Relaxed structures: P63/mmc TaS2(0001) on Fm-3m VH2(110)

5 cells of TaS2(0001) on 4 of VH2(110), with [1-100] along [1-10]; the film is strained by +2.8% and +0.7% in the plane and −1.2% along its normal. The learned potential PET-MAD placed the film on the substrate, for up to three pairs of terminations. DFT then relaxed up to 6 Å on each side of the interface, with the rest of the substrate held and the rest of the film rigid, and the same atoms of each slab alone.

The interface (56 H, 20 S, 10 Ta and 28 V atoms), relaxed in r2SCAN+rVV10:
114
Lattice="-5.9139 0 0 -2.9569 -8.3635 0 0 0 33.6" pbc="T T F"
H -7.384 -7.362 6.801
H -4.427 -7.362 6.801
H -7.381 -5.2 6.798
H -4.424 -5.2 6.798
H -4.427 -3.18 6.801
H -1.47 -3.18 6.801
H -4.424 -1.019 6.798
H -1.467 -1.019 6.798
V -5.903 -4.191 7.223
V -2.946 -4.191 7.223
V -5.903 -0.009 7.223
V -2.946 -0.009 7.223
V -7.394 -6.274 8.29
V -4.437 -6.274 8.29
V -4.437 -2.093 8.29
V -1.48 -2.093 8.29
H -5.915 -7.22 8.438
H -2.958 -7.22 8.438
H -5.915 -5.332 8.443
H -2.958 -5.332 8.443
H -5.915 -3.038 8.438
H -2.958 -3.038 8.438
H -5.915 -1.151 8.443
H -2.958 -1.151 8.443
H -7.393 -7.302 9.82
H -4.436 -7.302 9.82
H -7.393 -5.247 9.82
H -4.436 -5.247 9.82
V -5.915 -4.182 9.832
V -2.958 -4.182 9.832
H -4.436 -3.12 9.82
H -1.479 -3.12 9.82
H -4.436 -1.065 9.82
H -1.479 -1.065 9.82
V -2.958 0 9.832
V -0.001 0 9.832
H -5.914 -7.318 11.285
H -2.957 -7.318 11.285
V -7.392 -6.273 11.285
V -4.435 -6.273 11.285
H -5.914 -5.227 11.285
H -2.957 -5.227 11.285
H -5.914 -3.136 11.285
H -2.957 -3.136 11.285
V -4.435 -2.091 11.285
V -1.478 -2.091 11.285
H -5.914 -1.045 11.285
H -2.957 -1.045 11.285
V -5.909 -4.179 12.748
V -2.953 -4.186 12.744
V -2.958 0 12.724
H -7.393 -7.316 12.761
H -4.434 -7.309 12.768
H -7.386 -5.234 12.755
H -4.436 -5.238 12.766
H -4.428 -3.132 12.754
H -1.479 -3.127 12.765
H -1.477 -1.055 12.768
H -4.438 -1.049 12.762
V -5.91 0 12.802
H -5.912 -7.291 14.176
V -7.395 -6.268 14.246
H -5.905 -5.267 14.193
H -2.954 -5.243 14.211
H -5.913 -3.123 14.215
H -2.948 -3.101 14.192
V -4.438 -2.1 14.247
H -2.955 -1.076 14.173
H -2.951 -7.309 14.287
V -4.431 -6.282 14.272
V -1.475 -2.083 14.27
H -5.906 -1.056 14.286
V -5.864 -4.253 15.608
V -2.911 -4.117 15.606
V -2.909 -0.004 15.56
H -7.338 -7.314 15.735
H -7.392 -5.243 15.721
H -4.435 -3.124 15.722
H -4.384 -1.053 15.736
H -4.45 -7.305 15.772
H -4.356 -5.233 15.773
H -1.401 -3.138 15.768
H -1.489 -1.063 15.772
V -5.903 0 15.751
S -5.986 -1.61 17.848
S -3.026 -6.782 17.851
S -5.944 -5.009 17.865
S -2.986 -3.383 17.866
S -3.006 -0.014 17.905
Ta -4.953 -6.7 19.421
Ta -2.009 -5.067 19.386
Ta -4.969 -3.322 19.384
Ta -1.996 -1.692 19.421
Ta -4.966 -0.017 19.447
S -3.001 -6.696 20.938
S -5.953 -5.011 20.898
S -2.998 -3.382 20.897
S -5.959 -1.697 20.94
S -2.976 -0.015 20.931
S -6.964 -6.704 23.873
S -4.008 -5.032 23.873
S -6.964 -3.359 23.873
S -4.008 -1.686 23.873
S -1.051 -0.014 23.873
Ta -5.001 -6.707 25.398
Ta -2.044 -5.035 25.398
Ta -5.001 -3.362 25.398
Ta -2.044 -1.689 25.398
Ta -5.001 -0.017 25.398
S -6.967 -6.706 26.94
S -4.01 -5.033 26.94
S -6.967 -3.361 26.94
S -4.01 -1.688 26.94
S -1.053 -0.015 26.94

The strained slab of P63/mmc TaS2(0001) alone (20 S and 10 Ta atoms), relaxed in r2SCAN+rVV10:
30
Lattice="-5.9139 0 0 -2.9569 -8.3635 0 0 0 22.4" pbc="T T F"
S -2.98 -6.709 6.643
S -5.937 -5.036 6.643
S -2.98 -3.363 6.643
S -5.937 -1.691 6.643
S -2.98 -0.018 6.643
Ta -4.935 -6.708 8.182
Ta -1.979 -5.035 8.182
Ta -4.936 -3.363 8.182
Ta -1.979 -1.69 8.182
Ta -4.936 -0.018 8.182
S -2.982 -6.71 9.712
S -5.939 -5.038 9.712
S -2.982 -3.365 9.713
S -5.939 -1.692 9.712
S -2.982 -0.019 9.712
S -6.96 -6.702 12.69
S -4.004 -5.03 12.69
S -6.961 -3.357 12.69
S -4.004 -1.684 12.69
S -1.047 -0.012 12.69
Ta -4.997 -6.706 14.216
Ta -2.04 -5.033 14.216
Ta -4.997 -3.36 14.216
Ta -2.04 -1.688 14.216
Ta -4.997 -0.015 14.216
S -6.963 -6.704 15.758
S -4.006 -5.031 15.758
S -6.963 -3.359 15.758
S -4.006 -1.686 15.758
S -1.049 -0.013 15.758
